Relaxed structures: amorphous SiO2/HfO2 with an oxide layer of 50% Gd and 50% Sr

Each slab has the added oxide between SiO2 below and HfO2 above. Learned potentials melted, quenched and relaxed it. DFT then relaxed only its middle, for up to 12 steps.

A slab (Gd4Hf24O106Si24Sr4), relaxed in r2SCAN:
162
Lattice="10.5 0 0 0 10.5 0 0 0 29" pbc="T T F"
O 5.676 0.878 5.047
O 5.989 3.707 5.179
O 4.788 8.552 5.263
O 7.83 5.786 5.455
O 5.156 6.067 5.81
Si 5.959 2.256 5.929
O -0.001 6.681 5.902
O 2.629 6.923 5.942
Si 5.198 10.013 5.866
Si 6.423 5.077 5.955
Si 4.192 7.309 6.169
O 2.158 2.069 6.324
O 1.403 4.589 6.319
Si 8.938 6.659 6.31
O 8.448 8.192 6.303
O 8.978 0.225 6.537
O 3.774 10.405 6.535
O 7.445 2.252 6.553
Si 1.363 6.176 6.642
O 10.113 2.678 6.845
O 6.44 9.789 6.887
O 4.737 2.256 7.029
Si 1.163 3.161 7.005
Si 3.377 1.341 7.119
Si 8.837 1.728 7.15
Si 8.029 9.513 7.095
O 6.666 4.734 7.549
O 8.926 6.031 7.82
O 4.245 7.67 7.767
O 1.363 6.406 8.27
O 6.693 7.176 8.39
Si 7.486 5.762 8.504
O 2.813 1.052 8.617
O 1.645 3.34 8.561
O 8.263 9.516 8.706
O 8.643 1.626 8.757
Si 5.213 7.354 9.007
Si 7.962 0.399 9.563
Si 2.057 2.111 9.583
O 6.348 0.495 9.746
O 4.889 6.022 9.872
Si 1.204 6.095 9.86
O 7.765 5.368 10.038
O 5.218 8.591 10.042
O 0.772 1.381 10.273
O 10.393 5.238 10.295
O 2.512 5.403 10.521
O 3.177 2.588 10.652
O 1.133 7.498 10.666
Si 5.417 10.044 10.699
O 8.726 0.547 10.97
O 3.956 0.148 11.07
Si 9.008 5.598 11.106
Si 3.956 5.681 11.154
Si 10.296 0.633 11.349
O 9.115 7.295 11.364
O 0.179 9.596 11.578
Si 3.73 1.607 11.841
Si 0.068 8.007 11.776
O 6.322 9.889 12.069
O 4.351 4.52 12.253
O 4.254 6.865 12.329
O 5.188 1.768 12.538
O 8.666 4.951 12.495
O 10.423 1.418 12.76
O 2.548 1.687 12.919
Sr 7.036 7.468 12.945
Si 5.879 0.459 13.317
O 0.367 7.609 13.308
Si 4.437 5.605 13.529
Si 1.229 1.24 13.769
O 4.803 10.053 14.099
O 5.852 5.743 14.257
Sr 2.964 8.364 14.323
O 1.497 10.264 14.309
O 6.983 0.948 14.357
Sr 8.904 3.196 14.359
O 3.21 5.779 14.505
O 0.896 2.19 15.021
Hf 10.018 7.116 15.113
O 8.073 7.326 15.076
O 10.275 5.243 15.275
Sr 1.865 4.281 15.705
Gd 5.503 0.377 16.209
O 3.82 1.757 16.247
O 7.621 3.67 16.339
Gd 6.9 5.704 16.307
O 0.584 8.229 16.317
Gd 2.125 0.369 16.423
O 3.844 9.276 16.481
O 5.917 7.125 17.892
O 5.991 1.776 17.994
O 9.023 7.006 18
O 1.905 1.774 18.145
O 2.047 4.365 18.14
O 5.848 4.489 18.072
O 2.313 7.152 18.146
O 9.339 1.837 18.163
Gd 4.027 2.985 18.228
O 5.912 9.658 18.176
Hf 7.608 3.075 18.337
O 9.354 4.338 18.305
O 9.195 9.531 18.257
O 2.081 9.645 18.293
Hf 0.445 8.257 18.382
Hf 3.944 8.388 18.376
Hf 7.52 8.309 18.629
Hf 0.418 3.046 18.763
Hf 5.824 0.517 19.722
Hf 9.245 0.451 19.732
Hf 2.302 5.727 19.659
Hf 5.73 5.684 19.709
Hf 9.206 5.72 19.72
Hf 2.183 0.476 19.804
O 4.006 1.481 19.782
O 0.448 6.805 19.785
O 4.098 6.854 19.789
O 7.535 1.599 19.927
O 7.454 6.869 20.023
O 7.483 4.311 20.099
O 3.998 4.377 20.131
O 3.982 9.521 20.09
O 0.45 1.612 20.18
O 0.458 9.553 20.164
O 7.487 9.58 20.215
O 0.524 4.363 20.258
O 2.242 0.221 21.829
O 5.742 0.225 21.829
O 9.234 0.226 21.83
O 2.243 5.471 21.828
O 5.74 5.474 21.828
O 9.234 5.475 21.829
O 2.246 2.946 22.02
O 5.747 2.948 22.026
O 9.246 2.95 22.026
O 2.247 8.196 22.021
O 5.747 8.199 22.026
O 9.245 8.2 22.026
Hf 0.496 4.062 22.312
Hf 3.996 4.063 22.312
Hf 7.495 4.065 22.315
Hf 0.497 9.312 22.313
Hf 3.997 9.313 22.314
Hf 7.495 9.316 22.317
Hf 2.246 1.476 23.412
Hf 5.746 1.478 23.415
Hf 9.245 1.479 23.415
Hf 2.247 6.725 23.411
Hf 5.747 6.726 23.414
Hf 9.245 6.729 23.414
O 0.493 0.183 23.782
O 3.997 0.183 23.785
O 7.491 0.186 23.79
O 0.499 2.624 23.839
O 3.994 2.625 23.84
O 7.497 2.628 23.841
O 0.493 5.433 23.78
O 3.996 5.432 23.784
O 7.491 5.435 23.787
O 0.499 7.874 23.838
O 3.996 7.874 23.84
O 7.497 7.877 23.841

A slab (Gd4Hf24O106Si24Sr4), relaxed in r2SCAN:
162
Lattice="10.5 0 0 0 10.5 0 0 0 29" pbc="T T F"
O 1.223 1.496 5.231
O 0.797 4.043 5.223
O 8.543 4.627 5.199
O 10.306 6.548 5.221
O 3.434 2.932 5.515
O 5.775 4.204 5.46
O 0.224 9.252 5.559
Si 10.056 5 5.704
Si 1.808 2.898 5.839
Si 1.114 0.074 6.012
Si 7.151 4.893 6.023
O 6.842 6.506 6.056
O 2.092 7.518 6.052
Si 0.482 7.724 6.104
O 2.669 10.062 6.065
Si 4.738 3.371 6.418
O 4.549 8.046 6.361
Si 3.081 8.616 6.699
Si 5.918 7.465 6.992
O 5.706 2.26 7.188
O 10.038 4.964 7.335
O 0.391 0.531 7.38
O 1.788 3.089 7.477
O 7.397 4.171 7.47
O 6.677 8.809 7.474
O 8.363 1.619 7.565
O 4.088 4.281 7.614
O 0.072 7.45 7.679
Si 7.131 2.637 7.955
Si 9.507 0.617 8.187
Si 2.647 4.184 8.349
O 1.87 5.605 8.339
O 5.611 6.534 8.285
O 2.691 8.867 8.265
O 8.942 9.605 8.292
Si 0.286 5.98 8.36
Si 7.537 9.067 8.82
O 4.186 0.607 9.024
Si 3.092 9.943 9.43
O 9.954 1.096 9.608
O 6.862 2.623 9.571
O 6.706 10.191 9.641
O 7.52 7.738 9.697
O 2.661 3.596 9.812
O 10.123 5.989 9.815
Si 6.42 6.517 9.795
Si 5.262 0.115 10.2
O 7.516 5.339 10.233
O 1.8 10.481 10.23
O 9.478 3.546 10.304
O 4.192 9.352 10.581
Si 9.078 5.082 10.678
Si 9.608 2.037 10.809
O 5.392 6.61 11.027
Si 6.787 2.332 11.195
Si 3.208 3.426 11.317
O 5.628 1.175 11.364
O 8.249 1.569 11.537
O 4.687 3.902 11.517
Si 1.697 0.861 11.626
O 2.945 1.861 11.702
O 0.337 1.776 11.827
Sr 2.98 7.17 12.021
O 2.186 4.354 12.216
O 9.389 5.239 12.235
O 6.943 3.432 12.359
Gd 5.928 5.327 12.84
O 1.732 10.348 12.835
O 0.385 8 12.984
Sr 8.826 3.047 13.78
Si 2.488 4.567 13.831
O 3.848 5.513 13.843
O 7.645 6.572 13.821
Si 1.272 9.113 13.823
Hf 9.933 6.413 13.862
O 2.668 8.348 14.084
O 1.275 5.555 14.286
O 2.619 3.173 14.638
O 0.476 9.9 14.984
O 7.149 1.615 15.098
O 9.216 4.948 15.289
Sr 4.762 1.805 15.494
O 9.612 7.466 15.508
Gd 1.359 1.433 15.717
Hf 7.77 6.434 15.821
O 9.649 1.976 15.876
O 6.289 5.074 15.88
Sr 3.074 6.917 15.919
O 3.06 0.184 16.049
Si 8.118 1.688 16.351
Gd 9.939 9.163 16.93
O 7.571 8.156 17.072
O 8.053 0.412 17.432
O 7.779 2.935 17.365
Gd 9.989 4.327 17.446
O 1.524 8.274 17.366
O 1.429 2.957 17.482
O 4.551 3.148 17.589
O 1.381 5.612 17.647
O 4.612 8.436 17.588
O 1.011 0.333 17.695
O 4.957 0.488 17.712
O 8.07 5.589 17.739
O 4.44 5.667 17.768
Hf 2.887 9.74 17.842
Hf 6.23 4.423 17.895
Hf 6.338 9.5 18.04
Hf 2.879 4.267 18.224
O 9.821 8.053 18.88
O 9.832 2.857 19.108
Hf 1.144 7.029 19.125
Hf 1.015 1.669 19.208
Hf 4.69 1.775 19.242
Hf 8.179 1.701 19.28
Hf 8.203 6.921 19.261
Hf 4.582 7.062 19.262
O 6.391 2.893 19.396
O 2.875 8.135 19.447
O 6.421 8.125 19.473
O 2.927 0.368 19.559
O 2.889 2.857 19.593
O 6.327 5.601 19.612
O 6.51 0.312 19.681
O 9.812 0.447 19.737
O 2.861 5.617 19.745
O 9.909 5.677 19.665
O 1.13 1.526 21.328
O 4.636 1.523 21.322
O 8.141 1.523 21.323
O 1.139 6.779 21.336
O 4.646 6.778 21.328
O 8.14 6.776 21.331
O 4.64 4.25 21.513
O 8.139 4.248 21.522
O 1.137 4.253 21.526
O 1.135 9.498 21.528
O 4.636 9.498 21.521
O 8.14 9.495 21.524
Hf 2.886 0.115 21.811
Hf 6.388 0.112 21.805
Hf 9.886 0.115 21.812
Hf 2.89 5.368 21.812
Hf 6.39 5.367 21.81
Hf 9.887 5.368 21.818
Hf 1.136 2.78 22.912
Hf 4.638 2.78 22.904
Hf 8.137 2.775 22.909
Hf 1.137 8.031 22.922
Hf 4.639 8.029 22.915
Hf 8.138 8.028 22.918
O 2.886 1.488 23.279
O 6.389 1.484 23.274
O 9.884 1.485 23.285
O 2.891 3.928 23.334
O 6.385 3.926 23.335
O 9.885 3.927 23.342
O 2.896 6.737 23.287
O 6.389 6.734 23.288
O 9.887 6.736 23.294
O 2.887 9.18 23.342
O 6.387 9.178 23.338
O 9.885 9.179 23.346

A slab (Gd4Hf24O106Si24Sr4), relaxed in r2SCAN:
162
Lattice="10.5 0 0 0 10.5 0 0 0 29" pbc="T T F"
O 5.078 5.465 5.241
O 4.267 8.167 5.188
O 4.216 2.88 5.316
O 3.462 0.288 5.43
O 9.48 2.924 5.628
O 1.594 2.156 5.71
O 6.843 3.628 5.68
O 1.657 8.867 5.826
Si 5.261 3.991 5.941
Si 5.203 6.975 5.867
Si 3.259 9.254 5.938
Si 3.172 1.799 5.987
O 6.788 7.422 5.969
O 10.28 0.239 6.063
O 8.656 5.58 6.15
O 9.494 8.159 6.199
Si 0.085 1.847 6.259
Si 8.335 3.964 6.255
Si 8.275 7.118 6.631
Si 0.212 9.227 6.55
O 4.516 6.729 7.306
O 3.715 9.208 7.508
O 3.427 1.845 7.598
O 4.916 3.97 7.553
O 8.313 3.641 7.835
O 0.013 2.103 7.86
O 0.502 9.185 8.168
O 8.092 7.309 8.251
Si 3.869 7.798 8.306
Si 4.4 2.756 8.526
Si 9.313 2.744 8.729
O 2.362 7.375 8.734
O 5.733 1.923 8.921
O 8.327 1.57 9.33
Si 1.128 8.236 9.319
O 4.829 8.015 9.565
Si 8.82 7.207 9.71
O 10.433 7.219 9.695
O 3.602 3.096 9.89
O 9.818 3.569 10.022
Si 6.956 2.091 10.083
Gd 5.345 10.057 10.073
O 8.39 5.801 10.335
O 1.586 9.282 10.436
O 7.223 3.595 10.574
O 8.253 8.438 10.591
O 3.089 5.529 10.82
Si 8.656 4.347 10.952
O 6.549 1.059 11.215
Si 3.269 4.039 11.236
O 3.763 10.492 11.394
Sr 4.989 6.646 11.674
Si 2.355 9.73 11.803
O 6.187 9.09 11.959
O 4.65 3.97 12.169
Si 7.688 8.431 12.151
O 2.113 3.387 12.284
O 9.092 4.154 12.451
O 2.799 8.264 12.451
Sr 10.303 1.888 12.563
O 1.414 0.101 12.742
O 7.47 6.966 12.704
O 8.75 9.358 13.02
Gd 5.498 0.325 13.332
Si 5.038 3.564 13.716
O 6.009 2.338 13.775
Si 2.104 3.661 13.96
Si 3.209 8.326 14.038
O 4.386 7.18 14.106
O 3.774 9.824 14.234
O 5.702 4.953 14.304
Sr 8.502 5.556 14.332
O 1.817 5.168 14.373
O 3.612 3.206 14.458
Si 8.692 9.964 14.565
O 9.567 0.804 14.686
O 1.048 2.63 14.658
O 7.053 10.053 14.758
O 2.014 8.089 15.08
Si 5.24 6.262 15.163
Sr 1.659 0.131 15.261
O 8.184 3.461 15.501
O 6.596 7.017 15.571
O 9.054 8.956 15.804
Gd 1.792 6.218 16.27
O 4.275 5.918 16.398
Hf 6.739 8.869 16.443
Gd 9.992 2.538 16.478
O 5.634 3.087 16.642
O 5.08 9.902 16.579
O 10.305 5.022 16.726
Si 7.236 3.275 16.781
O 0.186 0.502 17.44
O 7.957 2.078 17.616
O 7.63 4.669 17.731
O 7.64 10.133 17.723
O 2.924 0.919 17.794
O 2.735 4.399 17.837
O 0.192 7.662 17.776
O 8.131 7.654 17.916
Hf 4.148 2.721 17.951
O 2.85 7.562 17.988
Hf 9.567 9.39 17.971
O 5.464 7.947 18.078
Hf 9.407 6.056 18.158
Hf 4.444 9.902 18.44
Hf 4.333 6.158 18.469
O 5.34 1.313 18.768
O 0.532 2.674 18.921
O 5.071 4.161 18.957
Hf 1.508 0.87 19.246
Hf 7.211 0.842 19.356
Hf 1.664 4.204 19.532
O 0.485 5.873 19.451
Hf 1.583 7.791 19.475
O 0.521 9.559 19.476
Hf 6.909 4.474 19.636
Hf 6.915 7.964 19.559
O 5.829 6.265 19.842
O 5.89 9.685 19.828
O 2.953 2.564 19.902
O 2.983 9.567 19.875
O 8.449 9.593 19.939
O 8.33 6.004 19.959
O 2.996 6.059 20.015
O 7.882 2.667 20.055
O 1.833 0.846 21.616
O 7.083 0.843 21.617
O 1.833 4.344 21.618
O 7.081 4.345 21.618
O 1.833 7.845 21.615
O 7.083 7.841 21.616
O 4.361 0.846 21.817
O 9.613 0.842 21.816
O 4.361 4.348 21.816
O 9.611 4.34 21.817
O 4.362 7.846 21.814
O 9.612 7.843 21.814
Hf 3.251 2.596 22.101
Hf 8.5 2.591 22.102
Hf 3.25 6.097 22.101
Hf 8.501 6.092 22.101
Hf 3.25 9.594 22.101
Hf 8.501 9.593 22.101
Hf 0.589 0.841 23.204
Hf 5.836 0.844 23.203
Hf 0.587 4.34 23.204
Hf 5.836 4.345 23.204
Hf 0.586 7.841 23.202
Hf 5.838 7.844 23.203
O 1.884 2.593 23.574
O 4.69 2.597 23.629
O 7.131 2.593 23.573
O 9.943 2.59 23.629
O 1.885 6.095 23.575
O 4.693 6.098 23.628
O 7.135 6.096 23.575
O 9.944 6.091 23.626
O 1.884 9.593 23.574
O 4.692 9.594 23.628
O 7.133 9.596 23.573
O 9.943 9.591 23.628

A slab (Gd4Hf24O106Si24Sr4), relaxed in r2SCAN:
162
Lattice="10.5 0 0 0 10.5 0 0 0 29" pbc="T T F"
O 6.141 0.869 5.201
O 4.824 8.987 5.322
O 6.362 3.542 5.427
O 5.346 5.989 5.379
O 8.602 1.873 5.487
O 3.577 0.885 5.821
Si 7.016 2.098 5.827
Si 4.957 0.007 5.929
O 0.947 1.643 5.962
O 10.083 3.88 5.95
O 9.335 6.486 6.011
Si 5.143 7.518 5.989
O 1.465 5.712 6.055
Si 9.977 2.309 6.296
Si 5.979 4.816 6.357
Si 10.425 5.354 6.507
O 6.708 7.78 6.469
Si 2.174 0.802 6.641
O 1.809 9.721 6.613
Si 7.979 6.825 6.887
O 3.753 7.246 6.852
O 7.331 5.355 7.076
Si 2.366 6.455 7.206
O 6.782 2.084 7.44
O 5.356 10.391 7.526
O 5.014 4.557 7.637
O 9.706 1.882 7.843
O 1.222 7.476 7.751
Si 1.21 9.049 7.961
O 10.347 5.186 8.122
O 2.41 1.189 8.238
O 8.545 7.534 8.207
O 10.334 9.829 8.236
Si 6.513 0.741 8.297
O 2.702 5.34 8.333
O 7.905 10.429 8.316
Si 9.359 0.531 8.677
Si 4.13 4.897 8.954
O 2.327 9.325 9.151
Si 2.484 0.361 9.652
O 6.054 1.351 9.701
O 4.13 3.456 9.708
Si 10.06 5.278 9.7
Si 8.667 7.141 9.779
O 8.39 5.485 9.892
O 4.571 6.167 9.851
O 9.355 0.909 10.249
O 10.264 6.876 10.189
Si 4.826 2.169 10.412
O 3.748 0.915 10.502
O 0.302 4.178 10.605
O 1.307 0.479 10.731
O 7.914 8.152 10.765
Si 4.445 6.63 11.424
Si 10.424 0.756 11.463
O 5.477 7.893 11.621
O 5.374 2.554 11.847
O 2.997 7.25 11.91
Si 7.016 7.881 12.142
Si 0.046 3.706 12.192
O 4.846 5.336 12.249
O 0.148 2.088 12.344
O 9.032 4.135 12.513
Gd 6.795 4.272 12.514
O 9.903 10.188 12.554
O 7.513 6.515 12.778
Sr 5.032 0.478 13.079
O 7.166 9.147 13.177
O 1.065 4.318 13.269
Si 2.909 7.885 13.427
Sr 9.808 6.209 13.538
O 7.499 1.53 13.657
O 3.252 9.433 13.67
Hf 8.494 10.464 13.895
O 1.413 7.531 14.117
Sr 3.853 4.694 14.382
O 3.992 7.133 14.387
O 6.291 4.202 14.564
O 3.889 2.244 14.773
Sr 0.917 2.608 15.303
Gd 7.486 2.824 15.613
O 5.337 0.099 15.683
O 9.2 0.438 15.689
O 9.335 4.004 15.663
Si 1.229 7.128 15.754
O 10.14 6.746 15.85
Gd 4.015 8.715 15.926
Si 4.165 1.263 15.992
O 2.147 5.8 15.999
O 2.732 0.525 16.293
O 1.884 8.33 16.672
Hf 9.403 5.192 17.264
O 4.814 1.841 17.377
O 0.85 3.922 17.418
O 7.409 4.162 17.462
O 0.546 1.405 17.609
O 4.754 7.257 17.566
Hf 9.286 0.369 17.733
O 7.585 1.577 17.66
O 4.168 4.612 17.652
O 7.752 6.592 17.783
Hf 2.264 5.295 18.005
O 7.784 9.517 18.011
O 4.117 9.824 18.045
Hf 5.949 5.502 18.073
Hf 2.009 10.449 18.131
Hf 6.009 0.183 18.209
O 0.475 6.292 18.151
O 0.111 9.475 18.375
O 9.394 4.012 19.09
Hf 0.606 2.799 19.17
Gd 4.158 2.934 19.231
Hf 7.66 2.934 19.253
Hf 0.743 7.823 19.344
Hf 7.584 7.923 19.28
Hf 4.203 8.172 19.32
O 2.205 3.965 19.525
O 2.286 1.349 19.571
O 9.348 1.438 19.646
O 6.05 4.113 19.551
O 2.581 6.647 19.616
O 2.359 9.093 19.578
O 5.94 9.222 19.627
O 6.02 1.439 19.745
O 5.924 6.703 19.76
O 9.369 7.219 19.867
O 0.665 2.613 21.412
O 4.159 2.615 21.41
O 7.667 2.612 21.409
O 0.664 7.862 21.407
O 4.159 7.865 21.407
O 7.667 7.863 21.404
O 0.668 0.086 21.601
O 4.167 0.09 21.601
O 7.668 0.088 21.602
O 0.67 5.335 21.603
O 4.167 5.338 21.602
O 7.669 5.337 21.596
Hf 2.417 1.207 21.894
Hf 5.918 1.205 21.893
Hf 9.419 1.204 21.894
Hf 2.417 6.456 21.893
Hf 5.919 6.454 21.888
Hf 9.42 6.454 21.89
Hf 0.668 3.869 22.996
Hf 4.167 3.872 22.993
Hf 7.669 3.871 22.989
Hf 0.667 9.118 22.991
Hf 4.166 9.121 22.991
Hf 7.668 9.117 22.99
O 2.416 2.579 23.366
O 5.917 2.58 23.361
O 9.418 2.577 23.364
O 2.42 5.022 23.423
O 5.92 5.02 23.416
O 9.417 5.02 23.419
O 2.415 7.829 23.362
O 5.917 7.828 23.356
O 9.417 7.826 23.359
O 2.418 10.271 23.421
O 5.917 10.269 23.419
O 9.418 10.267 23.421

A slab (Gd4Hf24O106Si24Sr4), relaxed in r2SCAN:
162
Lattice="10.5 0 0 0 10.5 0 0 0 29" pbc="T T F"
O 1.266 4.502 5.192
O 0.423 7.21 5.301
O 9.204 5.132 5.369
O 2.024 1.841 5.518
O 6.231 4.824 5.557
O 7.524 7.031 5.626
O 1.295 9.807 5.586
O 9.134 9.117 5.74
O 6.347 9.361 5.707
Si 0.225 5.643 5.757
O 3.734 3.728 5.901
Si 2.143 3.384 6.021
Si 7.704 5.474 5.964
Si 0.193 8.676 6.026
O 3.873 10.435 6.109
Si 7.675 8.526 6.188
Si 2.305 0.413 6.251
Si 4.957 4.532 6.586
Si 5.14 9.681 6.782
O 4.251 5.845 7.224
O 0.579 5.734 7.351
O 7.866 5.01 7.512
O 4.654 8.32 7.522
O 1.551 3.405 7.563
O 0.396 8.59 7.617
O 2.048 0.667 7.835
O 5.615 3.677 7.803
O 7.579 8.41 7.813
O 5.914 10.472 7.984
O 7.849 2.363 8.252
Si 7.139 3.821 8.332
Si 4.088 7.032 8.312
Si 1.022 4.642 8.475
O 2.556 7.418 8.662
Si 7.001 9.549 8.807
Si 1.189 8.236 8.965
O 8.337 10.429 9.125
Si 2.3 0.574 9.447
Si 8.011 1.441 9.577
O 4.829 6.705 9.713
O 1.749 9.57 9.736
O 3.855 0.878 9.857
O 0.482 4.179 9.86
O 7.118 4.256 9.888
O 0.202 7.303 9.856
O 1.398 1.735 10.104
O 6.334 9.068 10.152
O 6.579 1.327 10.335
O 9.284 2.093 10.261
Si 0.218 2.641 10.726
Si 5.025 1.417 10.909
O 5.007 3.072 11.102
O 8.332 7.694 11.18
Si 6.37 4.011 11.309
Si 4.798 6.693 11.392
Si 9.966 7.409 11.364
Si 7.07 8.665 11.544
O 5.633 5.355 11.814
O 0.128 8.783 11.912
O 3.373 6.91 12.008
O 5.817 7.784 12.154
O 0.13 2.768 12.269
O 10.174 6.194 12.332
O 4.777 0.856 12.365
O 7.337 3.461 12.464
O 7.426 9.744 12.635
O 1.576 0.179 12.905
O 2.418 3.397 13.073
Si 0.678 9.366 13.31
Sr 1.829 5.776 13.497
Gd 4.456 3.025 13.632
Sr 3.863 9.437 13.626
Hf 1.27 1.939 13.806
Sr 7.544 6.949 14.071
O 9.914 9.723 14.249
O 1.568 8.387 14.266
Hf 8.052 3.461 14.446
Gd 7.965 0.128 14.572
O 9.735 2.291 14.645
O 6.368 4.67 14.652
O 3.212 1.695 14.782
O 6.542 2.026 14.896
O 3.798 4.884 14.858
O 8.984 5.21 15.017
O 5.451 6.918 15.544
O 7.54 8.841 15.523
O 1.045 0.868 15.635
Si 5.162 5.339 15.559
O 4.305 9.959 15.949
Gd 0.295 9.129 16.317
O 8.22 3.063 16.516
Si 9.578 5.321 16.524
Hf 2.941 0.881 16.592
O 0.27 4.265 16.743
O 10.037 6.895 16.812
Hf 10.311 2.149 16.851
Hf 6.388 2.429 16.941
Gd 5.851 8.671 16.902
O 5.323 4.493 17.001
O 9.429 0.286 17.183
O 2.005 9.806 17.527
O 6.817 0.648 17.648
O 4.457 1.854 17.704
O 1.631 2.115 17.726
O 8.472 5.331 17.785
O 5.275 6.893 18.39
O 7.797 8.503 18.638
O 10.449 8.582 18.745
O 9.612 2.724 18.8
Hf 9.196 7.093 18.752
O 5.01 9.47 18.836
O 6.556 3.208 18.957
Hf 5.318 4.989 19.006
Hf 8.56 10.327 18.97
Sr 1.509 4.061 19.11
Hf 5.148 0.84 19.296
Hf 8.412 4.045 19.49
Hf 1.558 9.75 19.467
O 2.687 8.116 19.691
O 3.61 5.465 19.905
O 9.985 5.562 19.889
Hf 4.52 7.903 19.904
O 10.309 0.271 19.986
O 3.238 0.49 19.997
O 6.949 5.604 19.993
O 6.966 0.501 20.078
O 1.55 4.216 21.602
O 5.053 4.208 21.605
O 8.55 4.211 21.602
O 1.545 9.462 21.601
O 5.051 9.459 21.607
O 8.541 9.462 21.605
O 1.55 1.486 21.803
O 5.05 1.483 21.81
O 8.548 1.487 21.806
O 1.548 6.739 21.787
O 5.047 6.732 21.795
O 8.545 6.736 21.791
Hf 3.298 0.372 22.097
Hf 6.799 0.369 22.098
Hf 10.297 0.372 22.091
Hf 3.296 5.619 22.085
Hf 6.797 5.617 22.085
Hf 10.296 5.621 22.08
Hf 1.55 2.958 23.188
Hf 5.052 2.954 23.192
Hf 8.552 2.957 23.19
Hf 1.546 8.202 23.181
Hf 5.048 8.2 23.185
Hf 8.546 8.201 23.184
O 3.299 1.806 23.624
O 6.801 1.804 23.626
O 10.301 1.806 23.619
O 3.297 4.245 23.557
O 6.802 4.245 23.56
O 10.299 4.247 23.553
O 6.797 7.048 23.612
O 3.294 7.05 23.611
O 10.298 7.051 23.607
O 3.293 9.49 23.559
O 6.795 9.489 23.565
O 10.293 9.491 23.556

A slab (Gd4Hf24O106Si24Sr4), relaxed in r2SCAN:
162
Lattice="10.5 0 0 0 10.5 0 0 0 29" pbc="T T F"
O 4.432 2.27 5.093
O 1.666 3.479 5.21
O 6.175 0.134 5.378
O 9.395 3.806 5.437
O 7.003 2.709 5.511
Si 5.783 1.675 5.82
Si 3.135 2.977 5.826
O 8.606 9.774 5.762
O 6.801 7.912 6.035
O 7.207 5.324 6.053
O 0.163 8.031 6.085
Si 0.353 3.848 6.162
Si 7.929 3.869 6.164
Si 7.053 9.508 6.205
O 0.58 0.2 6.319
O 3.737 4.37 6.391
O 2.503 6.864 6.538
Si 10.016 9.482 6.502
O 2.725 1.775 6.832
O 0.433 5.36 6.778
Si 6.63 6.561 6.94
Si 0.928 6.899 6.991
Si 3.577 5.791 7.137
O 5.041 6.431 7.229
Si 1.262 1.297 7.321
O 0.365 2.667 7.308
O 5.627 1.62 7.455
O 8.175 3.65 7.75
O 6.676 9.743 7.778
O 9.646 9.429 8.07
O 7.392 6.573 8.385
Si 6.426 0.661 8.512
O 0.65 7.372 8.546
O 2.892 5.455 8.569
O 1.536 0.612 8.75
O 7.923 1.244 8.775
Si 8.39 2.75 9.058
Si 10.249 8.528 9.277
O 9.865 2.948 9.772
O 5.646 0.396 9.91
Si 8.074 6.63 9.859
O 8.943 7.983 10.052
Si 1.72 0.058 10.23
Si 2.995 5.209 10.155
O 9.192 5.509 10.238
O 2.936 3.565 10.263
O 7.638 3.443 10.363
O 0.611 9.381 10.375
O 4.437 5.896 10.502
O 3.221 9.978 10.479
Si 9.139 3.999 10.844
O 6.958 6.576 11.025
Si 4.554 0.208 11.105
O 1.89 5.83 11.128
O 1.558 1.341 11.226
Si 2.716 2.508 11.456
O 4.115 1.689 11.641
Si 5.558 5.979 11.638
O 5.745 4.482 12.187
O 9.704 3.898 12.33
O 4.993 9.944 12.458
O 2.309 3.309 12.778
Gd 0.876 5.33 12.934
O 5.269 6.984 12.859
O 7 2.324 13.146
Si 6.29 3.74 13.515
Sr 9.232 1.552 13.555
O 10.178 7.123 13.799
Gd 4.059 8.381 13.894
Sr 7.691 7.222 13.981
Gd 5.614 0.898 14.239
O 0.752 9.663 14.229
O 7.673 9.941 14.258
O 4.946 3.191 14.376
O 7.163 4.745 14.427
O 2.172 7.501 14.567
Hf 2.865 3.047 14.748
Si 0.637 8.094 14.68
O 1.96 4.877 14.752
O 3.168 0.99 14.854
O 0.921 2.342 15.134
Hf 1.315 0.501 15.659
O 4.838 6.944 15.66
O 5.095 9.443 15.679
O 7.031 1.498 15.835
O 9.754 0.653 16.165
Hf 7.967 10.358 16.157
O 0.211 8.104 16.262
Gd 2.846 5.975 16.372
Si 5.565 8.115 16.503
O 7.237 8.208 16.479
Sr 6.638 3.709 16.649
O 3.253 3.669 16.664
O 1.731 0.696 17.573
Sr 10.428 2.949 17.557
O 2.6 7.874 17.657
O 1.209 5.691 18.005
O 5.283 1.971 18.15
O 5.118 4.936 18.069
O 5.458 7.771 18.141
O 7.104 10.363 18.11
O 8.959 6.791 18.203
Hf 0.323 7.739 18.249
O 8.348 4.068 18.279
Hf 3.846 3.26 18.534
Hf 7.528 8.204 18.644
O 9.361 9.23 18.643
O 1.87 2.987 18.985
Si 2.973 8.561 19.058
O 3.893 9.866 19.165
O 1.481 9.154 19.445
Hf 5.536 0.56 19.507
Hf 1.869 0.804 19.519
Hf 8.864 5.349 19.622
Hf 5.067 6.096 19.599
Hf 8.594 0.276 19.771
O 10.43 1.229 19.945
Hf 1.504 4.946 19.858
O 3.578 4.708 19.983
O 7.044 6.581 20.007
O 3.685 1.704 20.142
O 10.311 4.076 20.108
O 0.149 6.728 20.13
O 3.509 7.364 20.076
O 7.149 1.637 20.181
O 7.131 9.367 20.268
O 1.803 0.47 21.784
O 5.305 0.474 21.784
O 8.811 0.47 21.784
O 1.802 5.72 21.785
O 5.301 5.723 21.783
O 8.811 5.722 21.784
O 1.803 2.999 21.98
O 5.3 3.002 21.977
O 8.8 2.999 21.982
O 1.8 8.248 21.983
O 8.797 8.248 21.982
O 5.299 8.25 21.98
Hf 0.052 1.885 22.267
Hf 3.551 1.887 22.267
Hf 7.049 1.889 22.268
Hf 0.049 7.136 22.27
Hf 3.549 7.138 22.269
Hf 7.048 7.137 22.27
Hf 1.803 4.472 23.369
Hf 5.3 4.473 23.367
Hf 8.804 4.472 23.368
Hf 1.8 9.723 23.369
Hf 5.3 9.723 23.369
Hf 8.801 9.722 23.369
O 0.052 0.516 23.742
O 3.55 0.518 23.74
O 7.052 0.517 23.738
O 0.053 5.767 23.744
O 3.55 5.768 23.742
O 7.051 5.766 23.739
O 0.052 3.326 23.791
O 3.552 3.326 23.794
O 7.048 3.327 23.793
O 0.048 8.576 23.794
O 3.551 8.578 23.794
O 7.046 8.576 23.797
